Relaxed point defects in GaTeLa2 (R-3m)

Each is one defect in a periodic cell, named by the atoms that it adds and removes. Nearby atoms may have rearranged, and its site needn't be the most stable one. Unless it was free, the lattice is the bulk crystal's, which may come from another functional.

One Te vacancy (Ga12La24Te11), relaxed in r2SCAN+rVV10:
47
Lattice="-4.3522 -10.051 7.9265 -4.3522 12.5637 -15.853 2.1761 -21.3583 7.9265" pbc="T T T"
La -4.37 10.027 -13.966
Te -4.354 7.491 -11.924
La -4.439 4.975 -9.856
Ga -4.223 -5.03 -7.963
Ga -6.468 -1.142 -7.963
Ga -2.332 6.192 -7.965
Ga -4.354 2.518 -7.926
La -6.489 -3.747 -6.096
La -4.381 -7.541 -6.04
La -2.149 -3.732 -6.019
La -4.306 0.005 -6.019
La -2.17 3.743 -6.009
Te -4.369 -10.061 -3.983
Te -6.57 -6.26 -3.998
Te -2.187 -6.263 -3.963
Te -4.352 -2.513 -3.963
Te -2.134 1.234 -3.929
La -4.333 -12.582 -1.918
La -6.535 -8.768 -1.918
La -2.172 -8.792 -1.914
La -4.398 -5.031 -1.908
La -2.215 -1.279 -1.83
Ga -4.348 -15.081 0
Ga -2.18 -11.303 0
Ga -6.372 -11.217 0.039
Ga -4.351 -7.544 0
Ga -2.237 -3.883 0.036
La -4.356 -17.591 1.914
La -2.196 -13.801 1.918
La -4.265 -10.001 1.929
La -0.063 -10.005 1.882
La -2.168 -6.359 1.882
Te -4.341 -20.121 3.963
Te -2.159 -16.323 3.983
Te -4.35 -12.517 3.998
Te -0.02 -12.529 3.963
La -4.38 -22.652 6.019
La -2.147 -18.842 6.04
La -4.335 -15.053 6.04
La -2.184 -11.23 6.045
La 0.049 -15.048 6.051
Ga 2.133 -21.383 7.94
Ga -4.309 -17.564 7.913
Ga -2.305 -21.354 7.963
La -2.225 -23.899 9.802
Te -2.156 -26.419 11.89
La -2.113 -28.942 13.971
